Relaxed structures from a DFT study of an O vacancy near the interface of Al2O3 on Si(001)

They can include metastable forms and reference structures, such as a clean host or a free molecule. Learned potentials proposed many of the starting structures, and made any amorphous part.

A periodic cell (Al108H8O185Si208, charge +1, net moment 1 μB), relaxed in HSE06:
509
Lattice="10.8885 10.8885 0 -10.8885 10.8885 0 0.0498 0.3116 31.9149" pbc="T T T"
O -1.156 1.683 0.009
O 1.441 4.253 0.07
O -6.849 7.11 0.119
O 4.024 7.117 0.116
Si 5.094 5.94 0.518
Si 6.007 10.421 0.523
Si -4.893 10.45 0.506
Si -2.538 13.486 0.534
Si 0.198 16.264 0.509
Si -2.51 2.588 0.606
Si 0.236 5.305 0.56
Si -5.777 5.955 0.588
Si 2.566 14.151 0.637
Si -0.19 0.462 0.71
Si 2.55 3.198 0.72
Si -7.855 8.277 0.683
Si 3.026 8.272 0.713
Si -3.16 8.794 0.654
Si 7.744 8.781 0.663
Si -0.221 11.343 0.672
Si 1.384 6.975 1.818
Si 6.798 6.986 1.83
Si -4.023 12.249 1.842
Si 1.39 17.879 1.807
Si -1.316 4.179 1.911
Si -4.077 7.007 1.865
Si -1.401 9.716 1.899
Si 9.491 9.72 1.906
Si 6.87 12.225 1.863
Si 1.413 12.498 1.905
Si -1.298 15.045 1.859
Si 1.423 1.572 1.992
Si 4.104 4.362 1.978
Si -6.597 9.694 1.99
Si 4.305 9.679 2.006
Si 4.075 15.272 2
Si 5.503 13.738 3.148
Si -2.669 16.497 3.142
Si -2.681 5.612 3.18
Si 0.037 8.332 3.18
Si -8.045 11.061 3.245
Si 2.843 11.088 3.199
Si -5.372 13.749 3.151
Si 0.032 19.222 3.183
Si 2.713 5.675 3.318
Si 0.02 13.762 3.325
Si 2.685 16.571 3.333
Si 0.008 2.873 3.357
Si -5.36 8.294 3.374
Si 5.542 8.271 3.377
Si -2.685 11.048 3.35
Si 8.205 11.037 3.376
Si -4.039 4.233 4.539
Si 1.426 9.707 4.529
Si -4.012 15.117 4.529
Si -1.323 6.976 4.569
Si -9.46 9.685 4.555
Si -6.723 12.444 4.599
Si 4.152 12.442 4.594
Si -1.326 17.854 4.558
Si -1.321 1.512 4.703
Si 1.394 4.265 4.655
Si -6.782 6.979 4.679
Si 4.114 6.966 4.68
Si 6.881 9.644 4.712
Si -4.01 9.663 4.703
Si -1.314 12.401 4.678
Si 1.378 15.151 4.657
Si -5.392 5.575 5.949
Si 5.514 5.568 5.945
Si 0.083 0.134 5.971
Si -2.698 2.909 5.982
Si 2.784 2.889 5.971
Si 0.032 5.634 5.977
Si -2.638 8.303 6.008
Si -8.133 8.355 5.99
Si 2.758 8.364 5.968
Si 0.084 11.029 5.959
Si -5.39 11.068 5.99
Si 5.491 11.059 5.983
Si -2.681 13.795 5.972
Si 2.777 13.777 5.969
Si 0.02 16.517 5.98
Si -2.634 19.177 6.014
Si 1.433 1.507 7.329
Si 4.158 4.233 7.321
Si -1.318 4.261 7.334
Si -4.029 6.936 7.327
Si 6.865 6.925 7.333
Si 1.413 6.989 7.33
Si -6.759 9.701 7.341
Si -1.268 9.681 7.331
Si 4.124 9.698 7.339
Si -4.018 12.422 7.344
Si 1.424 12.398 7.327
Si 6.855 12.418 7.346
Si -1.319 15.14 7.338
Si 4.144 15.126 7.321
Si 1.41 17.863 7.337
Si -1.265 20.557 7.338
Si 0.053 2.874 8.674
Si -2.664 5.606 8.707
Si 2.802 5.61 8.666
Si -5.386 8.321 8.679
Si 0.071 8.341 8.706
Si 5.503 8.316 8.675
Si -8.112 11.04 8.71
Si -2.633 11.047 8.681
Si 2.767 11.04 8.705
Si 8.251 11.041 8.676
Si -5.386 13.776 8.696
Si 0.051 13.761 8.682
Si 5.489 13.781 8.694
Si -2.664 16.479 8.712
Si 2.793 16.49 8.676
Si 0.073 19.216 8.711
Si 1.435 4.238 10.01
Si -1.301 6.994 10.041
Si -3.996 9.676 10.028
Si 6.893 9.669 10.025
Si -6.73 12.395 10.034
Si 4.136 12.404 10.028
Si 1.428 15.123 10.022
Si -1.294 17.857 10.041
Si -1.293 1.51 10.065
Si -4.022 4.237 10.051
Si -6.73 6.95 10.052
Si 4.158 6.952 10.056
Si -9.464 9.675 10.081
Si 1.414 9.686 10.088
Si -1.296 12.402 10.077
Si -4.022 15.121 10.064
Si 0.08 5.626 11.346
Si 5.542 11.067 11.346
Si -2.687 2.863 11.413
Si -5.331 5.621 11.425
Si -8.098 8.294 11.415
Si -2.654 8.332 11.432
Si 2.789 8.307 11.413
Si -10.829 11.03 11.449
Si -5.338 11.055 11.374
Si -8.099 13.746 11.367
Si -2.691 13.748 11.431
Si 2.768 13.743 11.382
Si -5.334 16.508 11.433
Si 0.076 16.499 11.37
Si -2.65 19.192 11.415
Si 0.051 11.04 11.468
Si -1.312 4.295 12.665
Si -6.67 9.661 12.683
Si 4.212 9.697 12.668
Si -6.7 15.078 12.693
Si 4.192 15.074 12.677
Si -1.325 15.173 12.693
Si 1.415 6.94 12.768
Si -3.962 6.968 12.838
Si -1.345 9.696 12.839
Si -9.428 12.396 12.769
Si -4.035 12.38 12.833
Si 1.426 12.416 12.806
Si 6.853 12.377 12.803
Si 1.424 17.815 12.778
Si -3.963 17.854 12.841
Si -1.321 20.542 12.803
Si 0.02 2.943 13.981
Si 2.852 5.53 14.012
Si 2.86 16.394 14.015
Si 0.025 8.293 14.138
Si -5.344 8.383 14.132
Si 5.553 8.424 14.097
Si -7.993 10.982 14.054
Si 2.894 11.016 14.055
Si -0.036 13.825 14.056
Si 5.49 13.773 14.148
Si -2.568 5.578 14.186
Si 8.174 10.989 14.187
Si -5.408 13.767 14.17
Si -2.589 16.452 14.205
Si 0.037 19.163 14.152
Si -2.72 11.04 14.271
Si -1.293 1.562 15.341
Si 1.461 4.185 15.343
Si -6.681 6.893 15.321
Si 4.191 6.972 15.273
Si 1.48 9.68 15.34
Si 1.457 15.074 15.35
Si -9.373 9.633 15.37
Si -3.969 4.183 15.503
Si -6.769 12.375 15.544
Si 4.126 12.414 15.547
Si -1.372 12.537 15.527
Si -4.016 15.091 15.54
Si -1.254 6.95 15.636
Si -1.265 17.827 15.637
Si -4.105 9.69 15.706
Si 6.811 9.693 15.688
Si -10.372 11.459 16.371
Si 0.499 11.49 16.393
Si 2.702 8.149 16.606
Si -8.717 13.174 16.556
Si 2.162 13.189 16.581
Si 2.72 18.963 16.649
Si 0.544 5.817 16.726
Si -5.088 5.856 16.706
Si 5.74 5.914 16.658
Si 0.518 16.685 16.733
Si 8.155 13.534 16.837
Si -2.864 8.113 16.981
Si 5.682 11.402 17.023
Si -2.863 18.993 16.992
O 1.588 7.033 17.098
Si -5.291 11.33 17.086
Si -2.91 13.606 17.06
O 1.575 17.88 17.163
O -3.979 6.931 17.288
O -4.011 17.836 17.281
O 7.11 12.282 17.422
O -3.921 12.273 17.509
H 0.128 0.32 17.788
H 4.987 5.35 17.794
O 3.55 8.743 17.83
H 0.201 11.205 17.831
O -7.26 8.592 17.865
H 5.138 16.16 17.905
O -2.074 3.307 18.146
O 2.176 2.368 18.218
O 0.467 5.08 18.185
O 2.106 13.272 18.247
O 0.392 15.928 18.181
O -2.297 8.755 18.339
O -2.256 19.618 18.335
O -2.571 14.196 18.501
O -5.711 11.282 18.721
O 5.249 11.441 18.668
Al 0.972 3.616 19.236
O -9.421 10.017 19.291
Al -9.263 11.723 19.258
Al 1.585 11.755 19.305
Al 7.074 11.757 19.347
Al 0.938 14.534 19.275
O 1.431 10.052 19.373
Al -3.89 11.767 19.4
Al -7.185 8.149 19.525
Al 3.645 8.295 19.491
O -2.13 11.484 19.602
O 8.797 11.451 19.63
O 0.353 2.004 19.669
O 5.31 7.567 19.701
O 2.368 15.579 19.69
Al 1.046 16.96 19.747
Al -2.64 3.669 19.759
O 2.351 4.637 19.755
Al 1.061 6.032 19.792
O -5.543 7.354 19.825
O 0.329 12.931 19.785
O -3.006 5.43 19.861
Al -2.259 9.616 19.866
Al 8.649 9.553 19.903
O 6.859 13.438 19.886
O -5.623 15.58 19.866
O -3.058 16.441 19.881
O 2.16 7.481 20.02
O 6.896 10.061 20.063
Al -4.722 16.99 20.115
O -0.271 18.123 20.09
O 2.181 18.34 20.063
O -0.281 7.184 20.161
O -3.982 10.087 20.213
Al -3.238 14.62 20.176
Al -4.682 5.891 20.25
Al 4.489 11.198 20.323
O -4.326 13.173 20.319
O 5.229 15.348 20.259
Al 0.773 8.768 20.395
Al -6.475 11.08 20.408
Al 0.823 19.686 20.403
O 0.006 4.677 20.487
O -8.025 11.905 20.527
O 2.915 11.991 20.515
O 0.064 15.626 20.524
O -6.569 9.37 20.634
O 4.268 9.526 20.623
Al -0.973 1.446 20.656
Al 3.803 4.389 20.665
Al -1.105 12.443 20.674
Al -1.797 17.419 20.701
Al -1.811 6.507 20.783
O -0.822 9.572 20.832
Al 3.601 15.317 20.841
O -0.745 20.508 20.831
Al -4.851 8.685 20.916
Al 5.985 8.766 20.901
O -1.733 2.984 21.131
O -2.924 7.961 21.09
O -2.844 18.931 21.054
O -1.843 13.974 21.211
Al 5.789 13.799 21.29
O 5.686 11.896 21.537
O -6.832 13.858 21.686
O 4.036 13.867 21.818
O 6.087 6.543 21.851
O -5.613 11.559 21.884
O -4.733 6.29 21.977
Al -8.245 12.805 22.05
O -0.164 0.867 22.055
Al -0.522 4.234 22.137
O 3.35 5.469 22.082
O -0.412 11.742 22.108
Al 2.585 12.849 22.052
Al -5.073 13.351 22.081
O -3.996 14.898 22.088
O 1.249 9.175 22.152
O 1.483 14.218 22.221
Al -0.426 15.267 22.178
O 3.331 16.411 22.219
O 1.335 20.087 22.181
O 1.395 3.179 22.282
O -1.929 5.519 22.289
O -1.845 16.524 22.257
O 6.867 14.561 22.451
O 6.052 9.254 22.643
Al -0.412 9.946 22.553
Al -0.367 20.894 22.583
O -4.688 9.061 22.709
Al 4.62 6.438 22.79
Al -2.644 19.279 22.84
Al -2.803 8.329 22.908
O 8.334 10.17 22.914
Al -4.23 10.89 22.906
Al 6.656 10.997 22.857
O -3.53 12.517 22.943
Al 4.683 17.28 22.922
Al 2.082 4.63 23.006
O 0.601 5.542 23.049
Al -2.597 13.996 23.003
Al -3.703 16.448 23.117
Al -3.671 5.413 23.24
O 3.897 7.942 23.204
O -1.001 8.193 23.187
Al 2.108 15.551 23.177
O 0.651 16.482 23.151
O -0.899 19.16 23.218
O -6.897 7.919 23.316
O -2.575 10.123 23.25
O 1.953 11.874 23.335
Al -2.671 2.952 23.402
Al -8.466 8.736 23.441
Al 2.32 8.68 23.401
O -8.794 11.845 23.408
O -0.894 3.049 23.52
O -0.836 13.99 23.492
Al 0.308 1.663 23.655
Al 0.196 12.503 23.675
O 7.651 12.25 23.83
O -3.312 18.075 23.935
Al -0.074 6.909 23.975
O -5.611 13.586 23.978
O -5.458 16.428 24.036
Al -0.005 17.887 24.027
O -3.309 7.066 24.055
Al 4.86 9.228 24.158
O 5.441 16.336 24.169
Al -5.933 9.16 24.312
O -0.27 10.752 24.3
O 5.5 10.945 24.298
O 10.459 10.933 24.273
O -2.942 15.242 24.337
O 2.91 4.053 24.431
O -5.137 10.791 24.503
O 2.965 14.867 24.536
O -2.967 4.299 24.551
O 1.387 7.768 24.591
O 3.086 9.769 24.596
O 1.475 18.713 24.635
O -7.657 9.804 24.653
Al 8.729 10.901 24.658
Al -6.21 15.047 24.698
Al -1.887 10.423 24.878
Al 4.673 15.075 24.994
Al -8.666 11.328 25.138
Al 2.098 11.283 25.073
Al -5.779 12.289 25.111
Al 5.038 12.351 25.166
O 1.026 1.979 25.424
O -0.685 6.132 25.43
O 0.922 12.83 25.424
O -0.686 17.085 25.426
O 8.206 9.355 25.473
Al 7.28 7.811 25.598
O 5.561 8.374 25.571
O 3.385 12.411 25.584
Al -2.083 16.02 25.626
Al -3.583 7.646 25.733
O -5.272 8.258 25.715
O -7.404 12.46 25.745
Al -2.069 5.096 25.771
O -2.438 9.012 25.752
Al 2.284 3.14 25.9
Al 2.189 13.964 25.972
Al 1.904 8.39 26.216
O -2.404 11.468 26.21
O 8.498 11.625 26.341
Al 1.924 19.272 26.29
O -9.448 10.189 26.41
O 1.406 10.171 26.438
O -3.247 17.08 26.396
O -6.462 15.211 26.476
O 1.728 15.779 26.542
O 1.803 4.9 26.569
O -3.242 6.105 26.58
O -5.012 12.908 26.589
O 3.398 7.43 26.747
O 5.774 12.941 26.656
O 4.422 15.335 26.714
O -1.05 4.237 26.932
O -1.094 15.197 26.9
O 3.363 18.27 26.913
Al 0.253 5.727 26.979
Al 0.221 16.614 26.994
Al 3.345 5.694 27.057
O 0.734 7.501 27.218
Al 8.155 9.89 27.228
Al -3.55 12.263 27.235
O 0.707 18.399 27.241
Al 7.268 12.336 27.318
Al 3.165 16.527 27.276
Al 5.095 8.165 27.36
Al -2.718 9.746 27.414
Al -5.802 8.081 27.501
O 7.212 8.363 27.528
Al -10.545 10.898 27.66
Al 0.375 10.88 27.728
Al -6.202 13.745 27.677
O 2.78 13.658 27.664
O -3.701 8.3 27.755
O -8.185 13.785 27.755
Al 4.629 13.783 27.824
O -1.016 20.629 27.818
O -0.988 9.734 27.958
Al -1.241 13.912 28.044
Al -1.284 2.975 28.085
Al -3.355 17.555 28.118
O 5.614 6.616 28.246
O -2.944 13.549 28.221
Al -3.332 6.625 28.298
O -3.87 10.897 28.268
O 6.964 10.911 28.255
O 7.885 13.605 28.298
O -0.332 1.52 28.387
O -5.29 6.582 28.422
O -6.265 9.445 28.409
O 4.62 9.451 28.368
O -0.34 12.419 28.358
Al -0.292 8.148 28.514
Al -0.368 19.085 28.476
O -1.496 6.909 28.608
O -1.582 17.859 28.577
O 0.509 5.25 28.741
O 3.295 5.296 28.837
O -6.496 12.248 28.791
O 0.462 16.256 28.828
Al 1.889 4.203 28.902
O -9.157 10.956 28.891
O 1.743 10.991 28.93
O 4.38 12.264 28.928
O -5.333 14.691 28.94
Al -8.227 12.428 28.951
Al 2.636 12.497 28.962
Al -5.476 10.76 29.147
O 5.537 14.691 29.077
O 3.184 16.152 29.092
Al 5.385 10.754 29.168
O -3.009 16.146 29.249
O -2.955 5.26 29.403
Al 4.98 5.443 29.391
Al -3.665 14.558 29.532
Al 4.929 16.304 29.527
Al 7.216 14.587 29.65
Al -1.207 16.382 29.631
O -0.987 3.53 29.747
Al -1.092 5.424 29.675
O -0.986 14.453 29.72
Al 1.68 15.419 29.762
O 1.637 2.698 29.912
O 0.554 8.61 29.885
O 0.421 19.551 29.884
O 1.581 13.608 29.951
Al -0.043 2.082 30.207
Al -0.098 12.939 30.168
Al -9.537 9.967 30.346
Al 1.394 9.965 30.365
O -5.208 10.935 30.86
O 5.694 10.865 30.878
O 0.361 11.316 31.036
O -5.391 16.475 31.012
O -10.476 11.35 31.068
O 5.523 16.424 31.122
O -0.604 6.034 31.218
H -2.687 8.719 31.192
H 8.222 8.729 31.196
O -3.372 14.109 31.157
O 7.518 14.074 31.244
O -0.693 16.956 31.196
O -8.296 9.576 31.433
O 2.597 9.637 31.509
H 3.454 13.884 31.471
H -7.49 13.76 31.555
O 1.556 15.59 31.665
O -1.146 12.866 31.864
